Relaxed crystal structures

Cr2Mn2Ir3Pt (P-4m2), relaxed in r2SCAN:
{"group": "P-4m2", "cell": {"a": 3.784, "c": 7.72}, "sites": [["Cr", "1a", 0, 0, 0], ["Cr", "1d", 0, 0, 0.5], ["Mn", "2g", 0, 0.5, 0.2512], ["Ir", "2g", 0, 0.5, 0.7448], ["Pt", "1b", 0.5, 0.5, 0], ["Ir", "1c", 0.5, 0.5, 0.5]]}

Cr2Mn2Ir3Pt (Pmm2), relaxed in r2SCAN:
{"group": "Pmm2", "cell": {"a": 4.345, "b": 2.754, "c": 9.281}, "sites": [["Mn", "1a", 0, 0, 0.163], ["Mn", "1c", 0.5, 0, 0.344], ["Cr", "1a", 0, 0, 0.6736], ["Cr", "1c", 0.5, 0, 0.8436], ["Pt", "1b", 0, 0.5, 0.4181], ["Ir", "1b", 0, 0.5, 0.9178], ["Ir", "1d", 0.5, 0.5, 0.0913], ["Ir", "1d", 0.5, 0.5, 0.5978]]}
